Relaxed point defects in In3AlP4 (P-43m)

Each is one defect in a periodic cell, named by the atoms that it adds and removes. Nearby atoms may have rearranged, and its site needn't be the most stable one. Unless it was free, the lattice is the bulk crystal's, which may come from another functional.

One interstitial N atom (Al6In18NP24, charge +2, atomic moments summing to 0.6 μB), loosely relaxed in HSE06:
49
Lattice="-5.7942 -5.7942 5.7942 -5.7942 5.7942 5.7942 -5.7942 0 -11.5883" pbc="T T T"
P -7.166 1.439 -7.197
In -9.008 2.69 -6.032
In -8.678 -2.816 -5.828
Al -5.826 0.063 -5.76
P -10.222 -4.311 -4.449
P -7.176 -1.347 -4.416
P -10.29 1.355 -4.369
P -4.387 1.437 -4.423
In -11.626 2.996 -2.961
In -11.615 -2.79 -2.904
In -5.763 -2.813 -2.912
In -8.664 0.034 -2.926
In -2.875 0.038 -2.878
In -5.554 2.69 -2.582
P -10.168 -1.329 -1.412
P -4.405 -1.326 -1.384
P -12.973 1.504 -1.447
P -10.232 4.429 -1.366
P -7.218 1.354 -1.301
Al -11.439 0.25 -0.153
In -8.672 -2.794 0.031
In -8.643 2.987 0.023
Al -5.778 0.002 0.054
N -12.502 -0.829 0.884
P -7.161 -1.355 1.431
P -1.412 -1.315 1.354
P -4.419 1.445 1.392
P -10.148 1.498 1.387
P -7.167 4.487 1.389
P -13.266 -1.869 1.695
In -5.776 -2.866 2.916
In -2.917 0.038 2.874
In -8.668 0.063 2.879
In -5.821 2.945 2.879
In -14.754 0.366 3.159
P -7.182 -4.348 4.41
P -10.166 -1.296 4.435
P -4.411 -1.327 4.404
P -7.186 1.445 4.405
P -12.93 1.477 4.42
Al -5.829 -5.739 5.792
In -8.682 -2.865 5.816
Al -5.844 0.01 5.769
Al -11.578 0.058 5.822
In -8.704 2.94 5.779
P -7.208 -1.339 7.177
P -10.196 1.445 7.181
In -8.677 0.069 8.672
P -10.228 -1.292 10.17

One interstitial N atom (Al6In18NP24, charge +1), loosely relaxed in HSE06:
49
Lattice="-5.7942 -5.7942 5.7942 -5.7942 5.7942 5.7942 -5.7942 0 -11.5883" pbc="T T T"
P -7.195 1.444 -7.171
In -8.965 2.754 -5.882
In -8.675 -2.813 -5.827
Al -5.81 0.071 -5.775
P -10.217 -4.312 -4.446
P -7.172 -1.335 -4.418
P -10.322 1.312 -4.369
P -4.411 1.441 -4.392
In -11.609 3.006 -2.98
In -11.62 -2.809 -2.881
In -5.761 -2.809 -2.913
In -8.678 0.026 -2.911
In -2.889 0.046 -2.885
In -14.455 0.062 -2.891
In -5.694 2.771 -2.633
P -12.961 1.543 -1.465
P -10.182 -1.329 -1.398
P -4.399 -1.331 -1.375
P -10.209 4.437 -1.384
P -7.212 1.323 -1.28
Al -11.446 0.283 -0.14
In -8.698 -2.82 0.032
In -8.616 2.999 0.009
Al -5.788 -0.014 0.064
N -12.514 -0.776 0.822
P -1.407 -1.301 1.346
P -7.174 -1.378 1.432
P -4.426 1.43 1.4
P -10.125 1.533 1.381
P -7.153 4.498 1.394
P -13.213 -1.89 1.626
In -5.78 -2.876 2.917
In -2.907 0.048 2.891
In -8.687 0.058 2.871
In -5.806 2.949 2.892
In -14.675 0.296 3.079
P -7.188 -4.352 4.413
P -10.175 -1.31 4.429
P -4.417 -1.332 4.401
P -7.189 1.433 4.398
P -12.93 1.474 4.413
Al -5.813 -5.738 5.78
In -8.709 -2.873 5.807
Al -5.86 -0.009 5.776
Al -11.563 0.062 5.815
In -8.691 2.935 5.783
P -7.22 -1.366 7.18
P -10.182 1.439 7.19
P -10.214 -1.311 10.186

One interstitial N atom (Al6In18NP24, atomic moments summing to 0.6 μB), loosely relaxed in HSE06:
49
Lattice="-5.7942 -5.7942 5.7942 -5.7942 5.7942 5.7942 -5.7942 0 -11.5883" pbc="T T T"
P -7.192 1.401 -7.234
Al -5.786 0.049 -5.852
In -8.577 -2.734 -5.82
In -8.715 2.88 -5.814
N -11.023 -4.55 -5.136
P -4.443 1.424 -4.48
P -7.101 -1.295 -4.386
P -10.217 1.376 -4.418
P -9.911 -4.086 -4.074
In -3.008 -0.041 -3.024
In -5.802 -2.895 -2.876
In -8.692 0.025 -2.903
In -11.616 2.88 -2.919
In -11.601 -2.704 -2.755
P -4.423 -1.39 -1.395
P -13.007 1.387 -1.371
P -7.177 1.389 -1.397
P -10.225 4.39 -1.404
P -10.166 -1.269 -1.279
In -8.661 -2.875 0.015
Al -5.801 -0.007 -0.018
In -8.714 2.872 -0.021
Al -11.608 0.058 0.062
P -12.979 -1.407 1.372
P -7.158 -1.376 1.399
P -10.207 1.405 1.425
P -4.415 1.366 1.352
P -7.206 4.376 1.355
In -5.818 2.851 2.849
In -11.582 -2.896 2.894
In -5.817 -2.941 2.907
In -8.699 -0.021 2.902
In -2.915 -0.016 2.854
In -14.394 -0.054 2.978
P -7.329 -4.47 4.244
P -10.197 -1.402 4.418
P -4.429 -1.394 4.397
P -7.19 1.369 4.4
P -4.442 4.347 4.356
P -12.937 1.386 4.461
Al -6.002 5.674 5.591
In -8.666 -2.949 5.766
Al -11.582 -0.026 5.813
Al -5.805 -0.007 5.788
In -8.74 2.846 5.773
P -7.242 4.342 7.149
P -7.187 -1.395 7.166
P -10.219 1.357 7.192
In -8.714 -0.022 8.692

One interstitial N atom (Al6In18NP24, charge -1), loosely relaxed in HSE06:
49
Lattice="-5.7942 -5.7942 5.7942 -5.7942 5.7942 5.7942 -5.7942 0 -11.5883" pbc="T T T"
P -10.179 -1.413 -7.162
P -7.2 1.398 -7.235
Al -5.785 0.06 -5.864
Al -11.583 -0.034 -5.792
In -8.711 2.881 -5.819
In -8.543 -2.775 -5.737
N -11.131 -4.469 -5.242
P -4.45 1.448 -4.501
P -12.952 -1.406 -4.383
P -7.063 -1.262 -4.375
P -10.207 1.373 -4.418
P -10.001 -4.058 -4.182
In -3.045 -0.045 -3.051
In -5.807 -2.89 -2.867
In -8.681 0.029 -2.899
In -11.623 2.866 -2.921
In -11.529 -2.75 -2.73
P -4.416 -1.403 -1.383
P -12.998 1.383 -1.372
P -7.164 1.396 -1.39
P -10.227 4.393 -1.416
P -10.149 -1.245 -1.254
In -8.637 -2.856 0.02
Al -5.79 -0.007 -0.01
In -8.72 2.877 -0.029
Al -11.609 0.06 0.067
P -4.397 1.363 1.35
P -12.998 -1.388 1.384
P -7.128 -1.38 1.418
P -10.205 1.41 1.434
P -7.211 4.367 1.357
In -11.585 -2.876 2.893
In -14.485 0.022 2.914
In -8.697 -0.031 2.903
In -2.904 -0.04 2.853
In -5.806 2.837 2.853
In -5.793 -2.955 2.963
P -7.37 -4.483 4.206
P -10.188 -1.409 4.435
P -12.961 1.378 4.443
P -7.181 1.351 4.404
P -4.455 4.339 4.36
Al -6.021 5.711 5.585
In -8.612 -2.957 5.787
Al -11.597 -0.029 5.802
In -8.736 2.818 5.792
P -7.24 4.319 7.138
P -10.235 1.343 7.199
In -8.714 -0.036 8.702

One interstitial N atom (Al6In18NP24, charge -3), loosely relaxed in HSE06:
49
Lattice="-5.7942 -5.7942 5.7942 -5.7942 5.7942 5.7942 -5.7942 0 -11.5883" pbc="T T T"
In -8.7 -0.061 -8.664
P -7.166 1.391 -7.251
P -10.137 -1.456 -7.094
Al -11.556 -0.034 -5.797
Al -5.764 0.041 -5.85
In -8.689 2.81 -5.812
In -8.501 -3.086 -5.603
P -10.401 -4.427 -4.452
P -7.155 -1.193 -4.438
P -10.211 1.364 -4.408
P -4.367 1.388 -4.443
In -11.54 -2.832 -2.874
In -2.963 -0.069 -2.919
In -5.775 2.814 -2.896
In -11.544 2.966 -2.946
In -8.72 -0.031 -2.849
P -12.965 1.421 -1.581
P -4.509 -1.454 -1.451
P -10.13 4.499 -1.468
P -15.982 -1.386 -1.379
P -7.158 1.363 -1.358
P -10.288 -1.284 -1.291
In -8.661 2.954 -0.057
In -8.709 -2.829 -0.027
Al -5.765 -0.027 -0.001
Al -0.085 0 -0.036
Al -11.959 0.391 0.387
P -12.978 -1.582 1.391
P -7.13 -1.405 1.407
P -9.992 1.415 1.402
P -4.388 1.367 1.397
P -7.149 4.382 1.421
N -13.041 1.446 1.451
In -14.311 0.184 2.703
In -11.785 2.71 2.704
In -5.75 -2.891 2.938
In -8.617 -0.007 2.912
In -5.775 2.871 2.923
P -7.229 -4.434 4.334
P -10.206 -1.384 4.399
P -7.154 1.378 4.456
P -12.956 1.369 4.591
In -8.754 2.898 5.748
In -8.692 -2.921 5.766
Al -11.585 -0.005 5.857
P -7.183 -1.413 7.14
P -7.229 4.389 7.126
P -10.199 1.379 7.19
In -8.674 -0.01 8.642

One interstitial N atom (Al6In18NP24, charge +3), loosely relaxed in HSE06:
49
Lattice="-5.7942 -5.7942 5.7942 -5.7942 5.7942 5.7942 -5.7942 0 -11.5883" pbc="T T T"
P -10.207 -1.295 -7.14
P -7.153 1.544 -7.132
In -9.25 2.676 -6.183
In -8.68 -2.811 -5.807
Al -5.827 0.035 -5.759
P -10.218 -4.318 -4.439
P -12.986 -1.298 -4.37
P -7.173 -1.332 -4.416
P -10.3 1.414 -4.348
In -8.627 0.087 -2.969
In -5.776 -2.804 -2.909
In -11.555 -2.744 -2.904
In -11.67 3 -2.892
In -2.887 0.067 -2.842
In -5.416 2.659 -2.328
P -10.101 -1.269 -1.461
P -4.44 -1.287 -1.381
P -12.977 1.465 -1.375
P -10.251 4.459 -1.361
P -7.249 1.392 -1.281
Al -11.489 0.104 -0.104
In -8.649 -2.74 -0.001
In -8.735 2.979 0.047
Al -5.805 0.03 0.077
N -12.406 -1.254 0.784
P -12.588 -2.747 0.998
P -10.252 -4.241 1.361
P -1.429 -1.288 1.405
P -10.219 1.451 1.397
P -4.441 1.492 1.41
P -7.25 4.525 1.364
P -7.169 -1.328 1.455
In -5.897 2.998 2.848
In -5.777 -2.825 2.94
In -8.665 0.112 2.883
In -2.961 0.059 2.888
In -14.75 0.353 3.163
P -7.2 -4.304 4.43
P -12.939 1.484 4.419
P -7.197 1.491 4.424
P -10.12 -1.215 4.509
Al -5.866 -5.709 5.822
Al -5.859 0.05 5.792
In -8.725 2.989 5.79
In -8.655 -2.823 5.881
Al -11.606 0.099 5.854
P -10.214 1.491 7.194
In -8.677 0.128 8.672
P -10.308 -1.205 10.112

One interstitial N atom (Al6In18NP24, charge -2, atomic moments summing to 0.6 μB), relaxed in HSE06:
49
Lattice="-5.7942 -5.7942 5.7942 -5.7942 5.7942 5.7942 -5.7942 0 -11.5883" pbc="T T T"
In -8.693 -0.055 -8.682
P -7.149 1.376 -7.255
P -10.134 -1.446 -7.115
Al -11.565 -0.04 -5.81
Al -5.761 0.039 -5.832
In -8.693 2.795 -5.834
In -8.469 -3.019 -5.67
P -10.266 -4.419 -4.445
P -7.169 -1.2 -4.41
P -10.221 1.361 -4.423
P -4.376 1.387 -4.415
In -11.542 2.966 -2.957
In -11.516 -2.85 -2.882
In -2.939 -0.051 -2.897
In -5.796 2.808 -2.873
In -8.751 -0.01 -2.839
P -12.971 1.407 -1.597
P -10.15 4.492 -1.457
P -15.971 -1.398 -1.399
P -4.49 -1.433 -1.427
P -10.304 -1.287 -1.286
P -7.199 1.367 -1.335
In -8.734 -2.823 -0.002
Al -5.793 -0.021 0.011
In -8.706 2.957 -0.033
Al -11.938 0.297 0.295
P -12.989 -1.599 1.383
P -7.164 -1.388 1.419
N -12.97 1.412 1.41
P -10.096 1.411 1.409
P -4.396 1.364 1.39
P -7.168 4.388 1.414
In -14.278 0.126 2.754
In -11.769 2.795 2.78
In -5.758 -2.884 2.931
In -8.671 -0.004 2.928
In -5.784 2.872 2.908
P -7.196 -4.431 4.364
P -10.226 -1.394 4.412
P -7.166 1.377 4.437
P -12.972 1.396 4.575
Al -5.807 -5.79 5.758
In -8.694 -2.926 5.769
Al -11.593 0.001 5.849
In -8.731 2.904 5.757
P -7.168 -1.43 7.139
P -7.196 4.415 7.117
P -10.204 1.388 7.181
In -8.682 -0.025 8.617
